Relaxed structures: P-6m2 ZrTe(10-10) on Pbam Ti9Se2(010)

8 cells of ZrTe(10-10) on 5 of Ti9Se2(010), with [1-210] along [101]; the film is strained by +1.2% and −0.7% in the plane and +0.0% along its normal. The learned potential PET-MAD placed the film on the substrate, for up to three pairs of terminations. DFT then relaxed up to 6 Å on each side of the interface, with the rest of the substrate held and the rest of the film rigid, and the same atoms of each slab alone.

The interface (20 Se, 32 Te, 90 Ti and 32 Zr atoms), relaxed in r2SCAN+rVV10:
174
Lattice="3.4688 6.7962 0 -13.8753 6.7962 0 0 0 40.32" pbc="T T F"
Se -12.144 6.756 6.828
Se -8.675 6.756 6.828
Se -5.207 6.756 6.828
Se -1.738 6.756 6.828
Se 1.731 6.756 6.828
Ti -3.474 1.939 7.023
Ti -0.005 1.939 7.023
Ti -10.412 8.735 7.023
Ti -6.943 8.735 7.023
Ti -3.474 8.735 7.023
Ti -5.203 4.101 7.706
Ti -1.734 4.102 7.706
Ti 1.735 4.102 7.706
Ti -8.672 10.898 7.706
Ti -5.203 10.898 7.706
Ti -10.407 6.102 8.641
Ti -6.938 6.102 8.641
Ti -3.469 6.102 8.641
Ti 0 6.102 8.641
Ti -10.407 12.898 8.641
Ti -1.734 1.541 9.05
Ti -12.141 8.337 9.05
Ti -8.672 8.337 9.05
Ti -5.203 8.337 9.05
Ti -1.734 8.337 9.05
Ti -6.936 3.45 9.711
Ti -3.467 3.45 9.711
Ti 0.002 3.45 9.711
Ti -10.405 10.246 9.711
Ti -6.936 10.246 9.711
Ti -8.672 5.303 10.677
Ti -5.204 5.303 10.677
Ti -1.735 5.303 10.677
Ti 1.734 5.303 10.677
Ti -8.672 12.099 10.677
Ti 0 0.72 11.045
Ti -10.406 7.516 11.045
Ti -6.938 7.516 11.045
Ti -3.469 7.516 11.045
Ti 0 7.516 11.045
Ti -5.203 2.741 11.943
Ti -1.734 2.741 11.943
Ti -12.141 9.537 11.943
Ti -8.672 9.537 11.943
Ti -5.203 9.537 11.943
Se -12.141 6.918 12.825
Se -8.672 6.918 12.825
Se -5.203 6.918 12.825
Se -1.734 6.918 12.825
Se 1.734 6.918 12.825
Ti -6.938 4.892 13.018
Ti -3.469 4.892 13.018
Ti 0 4.892 13.018
Ti -10.406 11.688 13.018
Ti -6.938 11.688 13.018
Ti 0 1.494 14.269
Ti -10.406 8.29 14.269
Ti -6.938 8.29 14.269
Ti -3.469 8.29 14.269
Ti 0 8.29 14.269
Se -5.203 3.52 14.462
Se -1.734 3.52 14.462
Se 1.734 3.52 14.462
Se -8.672 10.316 14.462
Se -5.203 10.316 14.462
Ti -12.141 6.139 15.343
Ti -8.672 6.139 15.343
Ti -5.203 6.139 15.343
Ti -1.734 6.139 15.343
Ti 1.734 6.14 15.343
Ti -0.014 4.141 16.238
Ti -3.454 4.173 16.249
Ti -10.422 10.917 16.246
Ti -6.916 4.134 16.267
Ti -6.943 10.946 16.259
Ti -1.784 1.863 16.511
Ti -12.155 8.623 16.619
Ti -8.665 8.644 16.575
Ti -5.161 8.651 16.641
Ti -1.711 8.666 16.601
Ti -0.143 0.172 17.708
Ti -10.4 6.914 17.75
Ti -6.932 6.987 17.723
Ti 0.045 6.975 17.745
Ti -3.381 6.956 17.802
Ti -8.78 11.882 18.139
Ti 1.707 4.969 18.199
Ti -8.607 5.054 18.155
Ti -5.178 5.073 18.218
Ti -1.677 5.065 18.242
Ti -0.124 2.669 18.495
Ti -3.434 2.754 18.559
Ti -10.352 9.46 18.583
Ti -3.4 9.512 18.64
Ti -6.977 9.551 18.58
Ti -12.329 7.411 19.811
Ti -5.238 7.543 19.766
Ti -1.488 7.503 20.009
Ti -8.547 7.572 20.021
Ti 1.573 7.453 20.145
Se -12.212 9.98 20.111
Se -1.724 3.365 20.32
Se -5.106 3.463 20.306
Ti -10.353 5.433 20.27
Se -5.207 10.198 20.323
Se -8.709 10.365 20.287
Ti 0.085 5.166 20.634
Ti -6.875 5.337 20.582
Ti -3.411 5.425 20.589
Ti -10.659 11.976 20.641
Te -5.128 6.943 22.642
Te -13.63 7.091 22.64
Te -3.427 1.866 22.763
Te -1.626 5.423 22.902
Te -8.518 8.621 22.889
Te -6.874 3.653 23.037
Te -10.285 5.291 22.998
Te -11.95 10.515 23.07
Zr -0.784 2.77 24.004
Zr -4.192 4.468 24.009
Zr 1.066 6.269 23.989
Zr -11.107 7.873 24.042
Zr -2.497 7.904 24.049
Zr -7.701 6.156 24.081
Zr -5.977 9.509 24.106
Zr -9.404 11.306 24.085
Te 0.991 1.947 26.173
Te -2.466 3.646 26.183
Te -5.915 5.347 26.208
Te 2.737 5.381 26.216
Te -9.411 7.046 26.244
Te -0.719 7.048 26.184
Te -4.201 8.722 26.23
Te -7.679 10.436 26.245
Zr -1.596 1.117 27.272
Zr -5.067 2.792 27.28
Zr -8.534 4.488 27.286
Zr 0.132 4.496 27.271
Zr -12.007 6.204 27.285
Zr -3.32 6.19 27.279
Zr -6.798 7.888 27.288
Zr -10.286 9.606 27.28
Te -3.333 1.95 29.47
Te -6.801 3.649 29.47
Te -10.27 5.348 29.47
Te -1.598 5.348 29.47
Te -13.739 7.047 29.47
Te -5.067 7.047 29.47
Te -8.536 8.746 29.47
Te -12.004 10.445 29.47
Zr -0.73 2.799 30.576
Zr -4.199 4.498 30.576
Zr -7.668 6.197 30.576
Zr 1.004 6.197 30.576
Zr -11.137 7.896 30.576
Zr -2.464 7.896 30.576
Zr -5.933 9.595 30.576
Zr -9.402 11.294 30.576
Te -2.458 3.664 32.788
Te -5.927 5.363 32.788
Te -9.396 7.062 32.788
Te -0.724 7.062 32.788
Te -12.865 8.761 32.788
Te -4.193 8.761 32.788
Te -7.662 10.46 32.788
Te -11.13 12.159 32.788
Zr -1.591 1.114 33.525
Zr -5.06 2.813 33.525
Zr -8.529 4.512 33.525
Zr 0.143 4.512 33.525
Zr -11.997 6.211 33.525
Zr -3.325 6.211 33.525
Zr -6.794 7.91 33.525
Zr -10.263 9.609 33.525

The strained slab of P-6m2 ZrTe(10-10) alone (32 Te and 32 Zr atoms), relaxed in r2SCAN+rVV10:
64
Lattice="3.4688 6.7962 0 -13.8753 6.7962 0 0 0 24" pbc="T T F"
Te -3.321 1.95 6.672
Te -6.79 3.649 6.672
Te -10.258 5.348 6.672
Te -1.587 5.348 6.672
Te -13.728 7.047 6.672
Te -5.055 7.047 6.672
Te -8.525 8.746 6.672
Te -11.993 10.445 6.672
Zr -0.719 2.8 7.9
Zr -4.189 4.498 7.899
Zr -7.657 6.198 7.9
Zr 1.015 6.197 7.9
Zr -11.126 7.896 7.9
Zr -2.454 7.897 7.9
Zr -5.923 9.595 7.9
Zr -9.392 11.294 7.9
Te -2.453 3.651 10.057
Te -5.922 5.35 10.056
Te -9.391 7.049 10.057
Te -0.719 7.049 10.057
Te -12.86 8.748 10.057
Te -4.187 8.748 10.057
Te -7.656 10.447 10.057
Te -11.125 12.146 10.057
Zr -1.586 1.103 11.13
Zr -5.055 2.802 11.13
Zr -8.524 4.501 11.129
Zr 0.149 4.501 11.13
Zr -11.992 6.2 11.13
Zr -3.32 6.2 11.13
Zr -6.789 7.899 11.13
Zr -10.258 9.598 11.13
Te -3.32 1.954 13.322
Te -6.789 3.653 13.322
Te -10.257 5.352 13.322
Te -1.585 5.352 13.322
Te -13.726 7.051 13.322
Te -5.054 7.051 13.322
Te -8.523 8.75 13.322
Te -11.992 10.449 13.322
Zr -0.717 2.803 14.428
Zr -4.186 4.502 14.428
Zr -7.655 6.201 14.428
Zr 1.017 6.201 14.428
Zr -11.124 7.9 14.428
Zr -2.452 7.9 14.428
Zr -5.921 9.6 14.428
Zr -9.389 11.299 14.428
Te -2.445 3.668 16.64
Te -5.914 5.367 16.64
Te -9.383 7.066 16.64
Te -0.711 7.066 16.64
Te -12.852 8.765 16.64
Te -4.18 8.765 16.64
Te -7.649 10.464 16.64
Te -11.118 12.163 16.64
Zr -1.578 1.118 17.377
Zr -5.047 2.817 17.377
Zr -8.516 4.516 17.377
Zr 0.156 4.516 17.377
Zr -11.985 6.215 17.377
Zr -3.313 6.215 17.377
Zr -6.782 7.914 17.377
Zr -10.25 9.613 17.377
